Relaxed point defects in La2ZnP4 (P21)

Each is one defect in a periodic cell, named by the atoms that it adds and removes. Nearby atoms may have rearranged, and its site needn't be the most stable one. Unless it was free, the lattice is the bulk crystal's, which may come from another functional.

Zn in place of one P atom (La16P31Zn9, charge +3), relaxed in r2SCAN:
56
Lattice="-11.2379 0 0.1205 5.4659 0 9.9974 -5.6189 11.0862 0.0603" pbc="T T T"
P -4.546 1.103 0.132
P -4.549 4.43 0.146
P -4.554 6.662 0.106
P -10.179 1.09 0.152
P -10.189 4.432 0.16
P -10.186 6.66 0.168
P -15.793 9.949 0.218
P -10.179 9.964 0.188
La -2.796 2.711 2.261
La -8.675 2.796 2.34
La -8.551 8.335 2.405
La -14.167 8.338 2.466
La -5.798 5.61 2.584
La -5.697 11.057 2.634
La -11.371 5.554 2.693
La -11.318 11.065 2.728
P -8.482 0.043 3.629
P -2.889 0.007 3.552
P -0.099 2.759 3.587
P -3.001 5.406 3.625
P -8.542 5.503 3.59
P -5.72 8.308 3.648
P -11.348 8.306 3.724
Zn -4.458 3.887 4.925
Zn 1.391 1.373 5.004
Zn -4.231 7.007 5.048
Zn -4.117 1.272 5.11
Zn -1.445 4.133 5.056
Zn -7.309 4.227 5.143
Zn -9.83 6.918 5.127
Zn -7.162 9.702 5.108
Zn -12.788 9.697 5.156
P -5.676 0.031 6.446
P -0.081 0.013 6.444
P -5.651 5.485 6.416
P -2.875 2.783 6.543
P -0.053 5.542 6.451
P -2.872 8.31 6.518
P -8.474 2.76 6.571
P -8.469 8.29 6.58
La -0.026 2.766 7.503
La -5.665 8.325 7.548
La -5.694 2.717 7.587
La -11.284 8.324 7.567
La -2.881 11.067 7.748
La -2.845 5.56 7.786
La -8.511 5.546 7.87
La -8.469 11.047 7.865
P 4.39 1.635 9.943
P -1.219 3.891 10.038
P -1.228 7.205 9.988
P -1.233 9.43 9.993
P -1.216 1.661 10.061
P -6.852 3.879 10.062
P -6.857 7.201 10.072
P -6.852 9.429 10.095

Zn in place of one P atom (La16P31Zn9, charge -1), relaxed in r2SCAN:
56
Lattice="-11.2379 0 0.1205 5.4659 0 9.9974 -5.6189 11.0862 0.0603" pbc="T T T"
P -6.851 1.119 0.135
P -4.487 1.089 0.14
P -6.709 4.131 0.093
P -10.139 4.255 0.122
P -4.598 4.554 0.146
P -4.505 6.826 0.095
P -10.241 6.536 0.151
P -12.473 9.978 0.187
P -10.112 9.982 0.191
La -8.566 2.74 2.17
La -2.812 2.709 2.178
La -14.091 8.393 2.298
La -8.557 8.354 2.311
La -5.782 5.659 2.547
La -5.665 11.076 2.527
La -11.38 5.512 2.633
La -11.299 11.058 2.73
P -2.849 0.007 3.55
P -0.097 2.746 3.54
P -8.543 5.487 3.534
P -8.49 0.05 3.628
P -2.986 5.412 3.64
P -5.702 8.341 3.591
P -11.343 8.27 3.738
Zn -4.451 3.905 4.91
Zn 1.354 1.389 5.018
Zn -4.11 1.303 5.074
Zn -1.398 4.097 5.076
Zn -9.814 6.87 5.124
Zn -4.258 7.071 5.059
Zn -7.104 9.681 5.103
Zn -7.378 4.258 5.159
Zn -12.84 9.682 5.16
P -5.701 0.033 6.394
P -5.671 5.491 6.406
P -0.084 0.014 6.484
P -0.055 5.526 6.505
P -8.518 2.77 6.61
P -2.877 2.794 6.55
P -8.449 8.249 6.581
P -2.907 8.319 6.583
La -5.697 2.693 7.599
La -11.269 8.348 7.592
La -0.095 2.731 7.718
La -5.716 8.351 7.758
La -8.505 11.038 7.817
La -2.901 11.082 7.838
La -8.506 5.511 7.949
La -2.838 5.58 7.863
P 4.386 1.55 9.948
P -6.837 3.796 10.049
P -1.222 7.278 9.985
P -1.248 9.505 10.008
P -4.561 1.079 10.069
P -6.888 6.969 10.102
P -10.2 9.955 10.141

Zn in place of one P atom (La16P31Zn9, charge -3), loosely relaxed in r2SCAN:
56
Lattice="-11.2379 0 0.1205 5.4659 0 9.9974 -5.6189 11.0862 0.0603" pbc="T T T"
P -4.507 1.039 0.065
P -10.105 1.343 0.123
P -6.729 1.503 0.073
P -4.497 4.119 0.108
P -10.124 6.824 0.146
P -12.365 7.27 0.132
P -10.24 4.523 0.153
P -15.717 9.479 0.169
P -12.392 9.48 0.156
La -2.711 2.639 1.994
La -8.675 2.839 2.175
La -8.476 8.378 2.196
La -5.707 5.603 2.371
La -14.124 8.348 2.466
La -11.356 5.595 2.637
La -11.28 11.047 2.618
La -5.598 11.024 2.557
P -2.86 0.008 3.515
P -8.489 5.53 3.527
P -8.414 0.095 3.632
P -0.075 2.759 3.563
P -2.998 5.365 3.6
P -5.71 8.282 3.639
P -11.313 8.315 3.728
Zn -4.511 3.831 4.884
Zn 1.409 1.43 4.993
Zn -1.456 4.099 5.049
Zn -4.269 6.949 5.044
Zn -4.102 1.238 5.125
Zn -9.791 6.923 5.135
Zn -7.18 9.7 5.111
Zn -7.352 4.32 5.189
Zn -12.759 9.713 5.156
P -0.095 0.012 6.441
P -5.689 0.045 6.488
P -5.652 5.479 6.474
P -0.076 5.537 6.458
P -2.909 8.293 6.497
P -8.485 2.808 6.62
P -2.92 2.776 6.585
P -8.494 8.302 6.631
La -0.138 8.322 7.527
La -0.041 2.737 7.573
La -5.685 8.335 7.625
La -2.927 11.05 7.745
La -5.757 2.738 7.785
La -2.849 5.528 7.89
La -8.607 5.628 8.135
La -8.554 10.998 8.097
P 4.427 1.008 10.002
P -1.171 3.853 10.046
P -1.325 6.939 10.025
P 0.878 7.238 10.042
P -1.321 9.838 10.045
P -6.911 4.226 10.124
P -4.62 9.902 10.104

P in place of one La atom (La15P33Zn8, charge +2), loosely relaxed in r2SCAN:
56
Lattice="-11.2379 0 0.1205 5.4659 0 9.9974 -5.6189 11.0862 0.0603" pbc="T T T"
P -10.151 1.082 0.14
P -6.599 1.701 0.085
P -4.522 4.423 0.129
P -10.131 6.716 0.116
P -4.536 6.652 0.128
P -4.533 1.068 0.244
P -15.83 9.942 0.232
P -10.757 10.312 1.389
La -2.892 2.686 2.35
La -8.698 2.914 2.287
La -14.088 8.307 2.423
La -8.581 8.364 2.458
P -6.582 0.81 2.587
La -11.346 5.562 2.637
La -5.694 11.07 2.624
La -5.696 5.549 2.658
P -2.886 5.479 3.543
P -8.3 0.009 3.61
P -5.751 2.519 3.599
P -0.037 2.757 3.593
P -8.52 5.509 3.624
P -8.427 11.035 3.618
P -11.303 8.253 3.705
P -5.62 8.315 3.651
Zn -4.238 1.111 5.007
Zn 1.478 1.445 4.97
Zn -1.51 4.135 5.007
Zn -4.132 6.924 5.018
Zn -7.265 4.107 5.081
Zn -9.847 6.891 5.12
Zn -12.494 9.704 5.101
Zn -7.095 9.693 5.085
P -5.667 5.482 6.343
P -2.859 2.712 6.438
P -0.04 5.512 6.457
P -2.805 8.318 6.479
P -5.574 11.063 6.454
P -8.458 2.747 6.622
P -8.446 8.289 6.568
P -11.245 11.051 6.657
La -0.024 2.747 7.383
La -5.648 8.239 7.439
La -5.624 2.755 7.49
La -11.245 8.269 7.62
La -2.84 5.52 7.684
La -2.778 11.053 7.708
La -8.47 5.551 7.823
La -8.427 11.057 7.811
P 4.428 1.663 9.911
P -6.831 3.899 10.026
P -1.177 3.871 9.969
P -1.221 7.172 10.013
P -6.818 9.449 10.018
P -1.286 9.405 9.993
P -4.696 4.483 10.071
P -6.803 7.265 10.081

P in place of one La atom (La15P33Zn8, charge -2), loosely relaxed in r2SCAN:
56
Lattice="-11.2379 0 0.1205 5.4659 0 9.9974 -5.6189 11.0862 0.0603" pbc="T T T"
P -4.618 1.146 0.118
P -12.377 3.945 0.14
P -10.038 4.379 0.128
P -10.05 6.59 0.125
P -4.412 6.647 0.065
P -10.198 1.127 0.157
P -15.819 9.981 0.201
P -10.366 10.106 0.681
La -3.036 2.789 2.318
La -8.424 8.172 2.29
La -8.434 2.681 2.364
La -14.148 8.404 2.43
La -11.303 5.487 2.629
La -5.67 5.513 2.566
La -5.731 11.066 2.598
P -10.614 10.325 2.938
P -2.857 5.597 3.545
P -8.602 0.004 3.646
P -0.162 2.724 3.599
P -5.746 2.797 3.65
P -8.492 5.514 3.602
P -5.724 8.291 3.632
P -8.65 11.009 3.67
P -11.266 8.398 3.764
Zn -4.441 1.378 5.029
Zn 1.349 1.365 5.01
Zn -1.575 4.151 5.008
Zn -7.139 4.149 5.089
Zn -9.736 6.884 5.125
Zn -4.213 6.931 5.057
Zn -7.155 9.587 5.11
Zn -12.773 9.879 5.135
P -0.073 5.581 6.375
P -2.916 2.772 6.498
P -5.701 5.575 6.505
P -2.884 8.357 6.536
P -5.761 11.064 6.526
P -5.728 0.033 6.613
P -8.514 2.772 6.603
P -8.487 8.309 6.642
La -0.09 2.803 7.471
La -5.687 2.815 7.593
La -11.3 8.304 7.593
La -5.67 8.253 7.597
La 2.734 0.042 7.731
La -2.876 0.042 7.782
La -2.853 5.548 7.779
La -8.477 5.527 7.867
P 4.33 1.714 9.963
P -1.285 1.788 9.96
P -1.283 4.015 10.012
P 1.023 4.43 10.034
P -1.221 7.11 9.996
P -1.272 9.352 9.985
P -6.851 7.085 10.119
P -6.909 9.326 10.122

P in place of one La atom (La15P33Zn8, charge -4), loosely relaxed in r2SCAN:
56
Lattice="-11.2379 0 0.1205 5.4659 0 9.9974 -5.6189 11.0862 0.0603" pbc="T T T"
P -4.456 1.358 0.049
P -4.5 4.512 0.069
P -4.525 6.748 0.14
P -10.003 7.25 0.136
P -6.78 7.23 0.131
P -6.915 9.417 0.128
P -10.218 4.048 0.211
P -15.717 9.959 0.242
P -9.576 2.594 1.711
La -2.936 2.793 2.287
La -5.711 0.071 2.447
La -14.111 8.334 2.438
La -8.489 8.342 2.5
La -5.791 5.476 2.624
La -11.243 5.608 2.551
La -5.644 10.976 2.633
P 0.17 2.703 3.206
P -2.853 5.548 3.478
P -2.843 0.027 3.582
P -8.543 5.593 3.719
P -11.304 8.33 3.706
P -5.669 8.25 3.741
P -14.065 10.97 3.74
P -5.574 2.743 3.77
Zn 1.569 1.438 4.884
Zn -7.305 3.961 4.943
Zn -4.15 1.347 5.092
Zn -4.159 6.865 5.112
Zn -7.139 9.716 5.143
Zn -1.738 4.477 5.214
Zn -9.87 6.985 5.16
Zn -12.716 9.643 5.188
P -0.054 0.062 6.401
P -0.068 5.58 6.487
P -8.496 2.763 6.629
P -2.798 2.817 6.558
P -5.646 5.527 6.593
P -2.823 8.256 6.602
P -8.499 8.358 6.659
P -11.253 11.058 6.655
La -5.673 2.742 7.462
La -0.019 2.813 7.561
La -5.659 8.322 7.556
La -8.426 5.579 7.821
La -11.277 8.337 7.768
La -2.922 11.019 7.815
La -2.785 0.031 7.873
La -2.918 5.589 8.081
P 4.253 1.485 9.92
P -6.899 3.718 10.045
P -4.8 1.051 10.052
P -1.118 1.785 10.058
P -1.202 4.033 10.055
P -6.863 7.245 10.079
P -6.91 9.444 10.098
P -4.493 9.466 10.103

P in place of one La atom (La15P33Zn8, charge -6), loosely relaxed in r2SCAN:
56
Lattice="-11.2379 0 0.1205 5.4659 0 9.9974 -5.6189 11.0862 0.0603" pbc="T T T"
P -4.451 1.185 0.068
P -6.599 3.757 0.086
P -4.345 7.178 0.068
P -10.137 6.694 0.19
P -12.461 7.159 0.177
P -15.58 9.34 0.194
P -12.401 9.381 0.185
P -10.165 9.89 0.196
P -9.219 3.198 1.217
La 0.049 0.011 2.391
La -2.916 2.735 2.369
La -5.687 5.451 2.417
La -8.519 8.321 2.39
La -5.777 0.07 2.59
La -14.099 8.264 2.57
La -11.244 5.422 2.715
P -2.898 5.504 3.618
P -5.711 8.287 3.62
P -8.471 11.048 3.629
P -0.249 2.692 3.718
P -8.484 5.622 3.671
P -5.578 2.749 3.769
P -11.303 8.286 3.773
P -14.13 11.017 3.756
Zn 1.462 1.461 4.898
Zn -7.261 4.033 4.944
Zn -4.146 1.336 5.127
Zn -1.615 4.09 5.107
Zn -4.308 6.881 5.083
Zn -7.094 9.697 5.111
Zn -9.788 6.965 5.158
Zn -12.775 9.675 5.209
P -0.087 5.528 6.484
P -8.516 2.754 6.595
P -5.729 5.571 6.578
P -2.906 8.276 6.578
P -5.697 11.039 6.597
P -2.892 2.741 6.692
P -8.473 8.34 6.67
P -11.305 11.072 6.653
La -0.043 2.704 7.542
La -5.731 2.815 7.491
La -11.311 8.295 7.672
La -5.69 8.291 7.688
La -2.824 5.533 7.83
La -2.89 11.046 7.82
La -8.577 5.547 7.915
La -8.511 11.028 8.025
P -4.822 4.488 9.867
P 4.346 1.805 9.953
P 1.113 3.984 10.021
P -1.187 1.533 10.052
P -4.66 1.588 10.067
P -7.103 3.991 10.103
P -1.347 7.192 10.051
P -1.36 9.372 10.068

P in place of one Zn atom (La16P33Zn7, charge +1), loosely relaxed in r2SCAN:
56
Lattice="-11.2379 0 0.1205 5.4659 0 9.9974 -5.6189 11.0862 0.0603" pbc="T T T"
P -4.569 1.118 0.09
P -10.196 4.435 0.122
P -4.573 4.429 0.083
P -4.535 6.652 0.117
P -10.154 1.141 0.179
P -10.174 9.98 0.168
P -15.756 9.996 0.284
La -2.963 2.827 2.289
La -8.519 8.322 2.419
La -8.605 2.805 2.471
La -14.149 8.311 2.511
La -5.724 5.548 2.648
La -11.368 5.593 2.635
La -5.686 0.011 2.65
La -0.086 0.1 2.651
P -0.317 2.917 3.309
P -2.928 5.579 3.584
P -8.512 11.083 3.644
P -5.752 2.76 3.692
P -8.529 5.528 3.669
P -11.291 8.315 3.71
P -5.703 8.345 3.694
P -14.064 11.028 3.869
Zn -1.527 4.155 4.991
P 1.648 1.133 5.096
Zn -4.203 1.39 5.058
Zn -7.15 4.146 5.096
Zn -9.85 6.933 5.123
Zn -4.23 6.929 5.073
Zn -7.169 9.689 5.082
Zn -12.659 9.595 5.212
P 0.164 0.052 6.377
P -0.059 5.545 6.436
P -8.506 2.591 6.528
P -2.849 2.762 6.512
P -5.717 5.541 6.52
P -2.836 8.286 6.544
P -8.468 8.341 6.609
P -11.268 11.072 6.587
La -5.629 2.75 7.529
La -0.068 2.806 7.498
La -5.638 8.316 7.515
La -2.863 5.535 7.728
La -11.257 8.29 7.652
La -2.898 0.014 7.762
La -8.474 5.567 7.767
La -2.795 11.034 7.84
P 4.4 1.658 9.941
P -1.252 1.66 9.998
P -6.88 3.878 9.988
P -1.259 3.889 10.025
P -6.846 7.223 10.028
P -1.207 7.206 10.032
P -4.701 6.669 10.105
P -6.85 9.449 10.052
P -1.187 9.437 10.068

P in place of one Zn atom (La16P33Zn7, charge +3), relaxed in r2SCAN:
56
Lattice="-11.2379 0 0.1205 5.4659 0 9.9974 -5.6189 11.0862 0.0603" pbc="T T T"
P -10.141 1.112 0.141
P -4.546 1.108 0.128
P -4.519 4.423 0.109
P -4.518 6.652 0.103
P -10.182 4.442 0.157
P -10.189 6.666 0.164
P -15.746 9.961 0.215
P -10.182 9.967 0.176
La -8.483 2.829 2.322
La -2.955 2.769 2.352
La -8.534 8.302 2.389
La -14.145 8.282 2.49
La -5.701 5.558 2.637
La -5.763 11.04 2.553
La -5.72 0.007 2.658
La -11.319 5.549 2.709
P -2.896 -0.001 3.573
P -8.522 5.535 3.643
P -2.873 5.496 3.591
P 0.081 2.661 3.731
P -5.713 2.772 3.671
P -11.364 8.322 3.724
P -5.681 8.321 3.679
P -8.619 0.131 3.774
P 1.377 1.385 5.009
Zn -4.21 1.383 5.066
Zn -7.154 4.157 5.068
Zn -1.534 4.165 5.084
Zn -4.208 6.894 5.079
Zn -9.833 6.955 5.118
Zn -7.156 9.684 5.055
Zn -12.771 9.686 5.203
P 0.101 0.112 6.332
P -0.054 5.552 6.431
P -5.685 0.009 6.497
P -8.574 2.632 6.472
P -2.855 2.762 6.533
P -5.719 5.539 6.514
P -2.869 8.309 6.536
P -8.465 8.349 6.58
La -5.658 2.764 7.505
La -0.065 2.828 7.535
La -5.661 8.312 7.516
La -11.265 8.303 7.596
La -2.892 0.012 7.746
La -8.481 5.578 7.785
La -2.869 5.557 7.775
La -2.801 11.026 7.853
P 4.425 1.656 9.93
P -1.214 1.657 10.005
P -1.198 3.894 10.018
P -1.195 7.179 10.002
P -1.184 9.404 10.018
P -6.849 3.883 10.076
P -6.861 7.215 10.052
P -6.86 9.446 10.063

P in place of one Zn atom (La16P33Zn7, charge -1), loosely relaxed in r2SCAN:
56
Lattice="-11.2379 0 0.1205 5.4659 0 9.9974 -5.6189 11.0862 0.0603" pbc="T T T"
P -4.512 1.161 0.059
P -6.831 3.864 0.115
P -10.108 4.351 0.149
P -4.504 4.393 0.09
P -4.52 6.609 0.086
P -10.13 1.155 0.157
P -10.102 6.579 0.155
P -15.743 10.008 0.211
La -2.959 2.779 2.314
La -14.078 8.245 2.329
La -8.518 8.307 2.362
La -8.52 2.678 2.452
La -5.726 5.529 2.605
La -11.281 11.048 2.625
La -5.628 11.062 2.645
La -11.323 5.527 2.676
P -13.977 10.84 3.368
P -2.856 0.005 3.586
P -2.915 5.525 3.566
P -5.72 2.75 3.688
P -8.521 5.509 3.65
P -11.279 8.271 3.704
P -5.723 8.305 3.675
P -0.152 2.809 3.793
Zn -4.209 6.926 5.047
Zn -4.227 1.371 5.074
P 1.184 1.654 5.056
Zn -7.153 4.163 5.103
Zn -1.643 4.226 5.109
Zn -9.822 6.925 5.128
Zn -12.798 9.688 5.1
Zn -7.175 9.692 5.066
P 0.044 0.181 6.355
P -5.717 0.016 6.499
P -5.72 5.553 6.537
P -0.088 5.574 6.467
P -2.87 8.323 6.523
P -8.627 2.761 6.577
P -2.911 2.776 6.582
P -8.475 8.359 6.612
La -5.649 8.324 7.496
La -5.691 2.783 7.578
La -0.115 2.845 7.622
La -11.295 8.335 7.602
La -2.899 0.04 7.811
La -2.885 5.55 7.827
La -2.823 11.08 7.824
La -8.512 5.572 7.878
P 4.331 1.656 9.988
P -6.802 7.171 10.013
P -1.231 7.198 10.001
P -6.816 9.397 9.998
P -1.224 9.427 10.037
P -1.31 1.652 10.055
P -6.94 3.87 10.127
P -4.636 10.011 10.089

P in place of one Zn atom (La16P33Zn7, charge -3), loosely relaxed in r2SCAN:
56
Lattice="-11.2379 0 0.1205 5.4659 0 9.9974 -5.6189 11.0862 0.0603" pbc="T T T"
P -4.611 0.99 0.086
P -6.871 4.447 0.099
P -10.012 4.454 0.122
P -4.49 4.462 0.132
P -6.862 6.657 0.108
P -4.52 6.655 0.144
P -10.105 9.813 0.116
P -10.103 1.267 0.16
P -12.32 3.981 0.173
La -8.426 2.83 2.21
La -2.951 2.774 2.241
La -8.474 8.259 2.235
La -14.185 8.264 2.333
La -5.795 11.074 2.484
La -11.284 5.545 2.625
La -11.379 11.057 2.64
La -5.713 5.534 2.672
P -0.01 2.642 3.605
P -2.843 5.495 3.574
P -8.562 11.062 3.581
P -5.743 2.748 3.699
P -8.537 5.52 3.653
P -11.365 8.306 3.666
P -5.697 8.325 3.654
P -14.261 11.046 3.654
P 1.231 1.238 4.905
Zn -4.169 6.941 5.046
Zn -7.249 9.638 5.035
Zn -4.236 1.372 5.062
Zn -1.475 4.107 5.056
Zn -9.868 6.937 5.145
Zn -7.258 4.123 5.181
Zn -12.766 9.665 5.167
P -0.034 0.055 6.281
P -5.703 0.009 6.52
P -2.826 2.739 6.515
P -0.068 5.548 6.464
P -5.668 5.576 6.463
P -2.881 8.366 6.542
P -8.532 8.348 6.617
P -8.387 2.974 7.01
La -5.672 8.3 7.527
La -5.624 2.836 7.612
La -0.117 8.269 7.643
La 2.807 0.112 7.732
La -0.056 2.832 7.708
La -2.868 5.55 7.719
La -8.507 11.068 7.838
La -8.45 5.618 8.004
P -1.265 1.378 10.007
P 4.419 1.76 9.952
P -1.278 9.678 9.97
P -4.536 6.648 10.097
P -6.808 7.144 10.093
P -6.824 9.371 10.052
P -10.39 10.088 10.154

P in place of one Zn atom (La16P33Zn7, charge -5), loosely relaxed in r2SCAN:
56
Lattice="-11.2379 0 0.1205 5.4659 0 9.9974 -5.6189 11.0862 0.0603" pbc="T T T"
P -10.166 9.872 0.147
P -10.158 1.327 0.189
P -10.166 4.515 0.185
P -10.147 6.74 0.173
P -12.477 7.19 0.194
P -15.647 9.41 0.183
P -12.462 9.395 0.187
La -8.531 2.81 2.333
La -2.95 2.763 2.254
La -5.655 5.561 2.351
La -8.523 8.329 2.362
La -5.664 11.074 2.496
La -14.133 8.318 2.554
La -11.318 11.077 2.631
La -11.355 5.579 2.669
P -0.188 2.808 3.461
P -5.685 2.782 3.625
P -8.462 5.546 3.598
P -2.935 5.523 3.562
P -5.731 8.292 3.635
P -8.489 11.074 3.615
P -8.488 0.046 3.709
P -11.307 8.318 3.772
P -9.377 1.918 4.943
Zn -1.58 4.129 5.021
Zn -4.205 1.385 5.064
Zn -7.027 4.244 5.077
Zn -9.802 6.88 5.132
Zn -4.296 6.891 5.076
Zn -7.13 9.692 5.131
Zn -12.745 9.699 5.189
P -0.083 5.505 6.428
P -5.715 0.029 6.523
P -2.91 8.309 6.526
P -2.857 2.755 6.552
P -5.638 5.552 6.58
P -8.507 8.265 6.602
P -8.321 2.892 6.713
P -5.891 10.916 6.788
La 0 2.613 7.355
La -5.589 2.793 7.641
La -11.315 8.299 7.615
La -5.725 8.254 7.697
La -2.919 11.066 7.729
La -2.825 5.538 7.826
La -8.556 5.572 7.992
La -8.577 10.964 7.989
P -1.131 3.734 9.913
P 0.925 1.042 10.036
P -1.254 1.489 9.961
P 4.433 1.775 9.981
P 0.993 4.077 9.981
P -1.32 7.225 10.008
P 1.083 7.21 10.043
P -1.334 9.42 10.017
P -6.885 4.054 10.089

P in place of one Zn atom (La16P33Zn7, charge +2, atomic moments summing to 0.5 μB), relaxed in r2SCAN:
56
Lattice="-11.2379 0 0.1205 5.4659 0 9.9974 -5.6189 11.0862 0.0603" pbc="T T T"
P -4.558 1.116 0.109
P -10.184 4.439 0.132
P -4.546 4.425 0.097
P -10.176 6.669 0.128
P -4.526 6.653 0.108
P -10.144 1.131 0.164
P -10.18 9.975 0.171
P -15.748 9.983 0.26
La -2.936 2.8 2.332
La -8.558 2.825 2.405
La -8.531 8.311 2.399
La -14.146 8.297 2.504
La -0.118 0.042 2.579
La -5.713 5.554 2.638
La -5.702 0.012 2.653
La -11.354 5.576 2.669
P -0.178 2.836 3.475
P -2.914 5.552 3.587
P -8.516 11.078 3.643
P -5.735 2.765 3.683
P -8.53 5.532 3.657
P -11.322 8.325 3.722
P -5.7 8.335 3.681
P -8.524 0.019 3.794
Zn -1.534 4.163 5.021
P 1.552 1.21 5.088
Zn -4.207 1.386 5.061
Zn -7.148 4.154 5.078
Zn -9.843 6.944 5.123
Zn -4.227 6.919 5.073
Zn -7.181 9.657 5.06
Zn -12.702 9.637 5.21
P 0.145 0.065 6.362
P -0.052 5.546 6.429
P -8.534 2.606 6.499
P -2.85 2.761 6.518
P -5.718 5.539 6.515
P -2.85 8.3 6.539
P -8.469 8.342 6.606
P -11.282 11.081 6.577
La -5.64 2.758 7.515
La -0.07 2.815 7.509
La -5.649 8.308 7.519
La -11.262 8.295 7.631
La -2.864 5.546 7.742
La -2.897 0.011 7.756
La -8.477 5.57 7.776
La -2.791 11.028 7.857
P 4.418 1.662 9.936
P -1.233 1.658 10.003
P -6.859 3.887 10.022
P -1.23 3.891 10.02
P -6.853 7.219 10.04
P -1.201 7.196 10.018
P -6.855 9.448 10.056
P -1.182 9.424 10.055

P in place of one Zn atom (La16P33Zn7, charge -4, atomic moments summing to 0.5 μB), loosely relaxed in r2SCAN:
56
Lattice="-11.2379 0 0.1205 5.4659 0 9.9974 -5.6189 11.0862 0.0603" pbc="T T T"
P -4.372 7.193 0.046
P -4.541 1.044 0.071
P -10.187 1.307 0.166
P -10.193 4.525 0.173
P -10.166 6.75 0.176
P -12.49 7.186 0.183
P -15.636 9.427 0.186
P -12.469 9.403 0.177
P -10.18 9.865 0.166
La -8.489 2.836 2.202
La -2.935 2.742 2.296
La -8.501 8.327 2.35
La -5.655 5.572 2.366
La -14.119 8.301 2.549
La -5.671 11.066 2.502
La -11.338 11.081 2.642
La -11.357 5.578 2.68
P -5.674 2.788 3.617
P -0.038 2.761 3.629
P -2.926 5.493 3.572
P -8.475 5.55 3.579
P -5.708 8.293 3.64
P -8.499 11.07 3.622
P -8.522 0.066 3.702
P -11.301 8.326 3.767
P -9.296 2.007 4.759
Zn -7.065 4.23 5.046
Zn -4.219 1.374 5.075
Zn -1.579 4.155 5.065
Zn -9.803 6.893 5.134
Zn -4.297 6.873 5.083
Zn -7.121 9.69 5.125
Zn -12.755 9.696 5.199
P -5.727 0.023 6.529
P -0.087 5.515 6.452
P -2.913 8.293 6.533
P -2.875 2.756 6.561
P -5.68 5.541 6.578
P -8.509 8.283 6.602
P -8.422 2.81 6.673
P -5.828 10.949 6.733
La -0.032 2.632 7.403
La -5.627 2.789 7.615
La -11.309 8.302 7.623
La -5.731 8.267 7.685
La -2.847 5.543 7.849
La -2.93 11.024 7.793
La -8.565 5.577 7.971
La -8.565 10.981 7.971
P -1.098 3.743 9.922
P -1.247 1.49 9.959
P 4.413 1.778 9.98
P 1.029 4.072 10.003
P -1.298 7.22 10.005
P -1.311 9.415 10.021
P -6.907 4.066 10.102
